Relaxed structures: P-3m1 TiSe2(0001) on Im-3m Fe(111)

4 cells of TiSe2(0001) on 3 of Fe(111), with [2-1-10] along [1-21]; the film is strained by −1.4% and −1.4% in the plane and +1.5% along its normal. The learned potential PET-MAD placed the film on the substrate, for up to three pairs of terminations. DFT then relaxed up to 6 Å on each side of the interface, with the rest of the substrate held and the rest of the film rigid, and the same atoms of each slab alone.

The interface (42 Fe, 16 Se and 8 Ti atoms), relaxed in r2SCAN+rVV10:
66
Lattice="0 6.9932 0 -6.0563 -3.4966 0 0 0 35.84" pbc="T T F"
Fe -2.019 -1.165 7.128
Fe -4.037 2.331 7.128
Fe 0 2.331 7.128
Fe -4.037 0 7.952
Fe 0 0 7.952
Fe -2.019 3.497 7.952
Fe -4.037 -2.331 8.776
Fe -2.019 1.165 8.776
Fe 0 4.662 8.776
Fe -2.019 -1.165 9.6
Fe -4.037 2.331 9.6
Fe 0 2.331 9.6
Fe -4.037 0 10.424
Fe 0 0 10.424
Fe -2.019 3.497 10.424
Fe -4.037 -2.331 11.248
Fe -2.019 1.165 11.248
Fe 0 4.662 11.248
Fe -2.019 -1.165 12.073
Fe -4.037 2.331 12.073
Fe 0 2.331 12.073
Fe -6.055 3.494 12.844
Fe -4.036 -0.002 12.891
Fe -2.019 3.494 12.892
Fe -6.054 1.163 13.702
Fe -2.015 1.159 13.705
Fe -4.038 4.656 13.706
Fe -6.052 -1.146 14.536
Fe -4.013 2.309 14.542
Fe -2.038 5.807 14.535
Fe -6.055 3.49 15.231
Fe -4.028 -0.012 15.401
Fe -2.016 3.482 15.389
Fe -1.974 1.125 16.239
Fe -6.044 1.202 16.226
Fe -4.076 4.623 16.239
Fe -6.041 -1.093 16.995
Fe -3.974 2.261 17.025
Fe -2.071 5.764 17.002
Fe -6.053 -3.494 17.469
Fe -2.004 3.459 17.839
Fe -4.013 -0.065 17.899
Se -6.026 -0.197 19.465
Se -3.003 1.654 19.472
Se -2.936 5.152 19.472
Se -5.995 3.323 19.731
Ti -3.987 -0.139 21.092
Ti -0.957 1.607 21.18
Ti -3.959 3.351 21.181
Ti -0.974 5.075 21.185
Se -4.985 -1.873 22.655
Se -1.991 -0.151 22.657
Se -4.983 1.587 22.657
Se -1.965 3.341 22.681
Se -5.994 -0.166 25.689
Se -2.966 1.583 25.689
Se -5.994 3.331 25.689
Se -2.966 5.079 25.689
Ti -3.98 -0.178 27.228
Ti -0.952 1.571 27.228
Ti -3.98 3.319 27.228
Ti -0.952 5.067 27.228
Se -4.986 -1.916 28.765
Se -1.958 -0.168 28.765
Se -4.986 1.581 28.765
Se -1.958 3.329 28.765

The strained slab of P-3m1 TiSe2(0001) alone (16 Se and 8 Ti atoms), relaxed in r2SCAN+rVV10:
24
Lattice="0 6.9932 0 -6.0563 -3.4966 0 0 0 22.4" pbc="T T F"
Se -5.998 -0.234 6.521
Se -2.941 1.501 6.521
Se -5.972 3.244 6.521
Se -2.974 5.012 6.52
Ti -3.93 -0.267 8.068
Ti -0.979 1.534 8.068
Ti -3.998 3.279 8.068
Ti -0.893 4.991 8.068
Se -4.958 -1.988 9.607
Se -1.957 -0.226 9.606
Se -4.988 1.523 9.607
Se -1.933 3.253 9.607
Se -5.979 -0.229 12.67
Se -2.951 1.519 12.67
Se -5.979 3.267 12.67
Se -2.951 5.016 12.67
Ti -3.965 -0.241 14.209
Ti -0.937 1.507 14.209
Ti -3.965 3.255 14.209
Ti -0.937 5.004 14.209
Se -4.971 -1.98 15.747
Se -1.943 -0.231 15.747
Se -4.971 1.517 15.747
Se -1.943 3.265 15.747
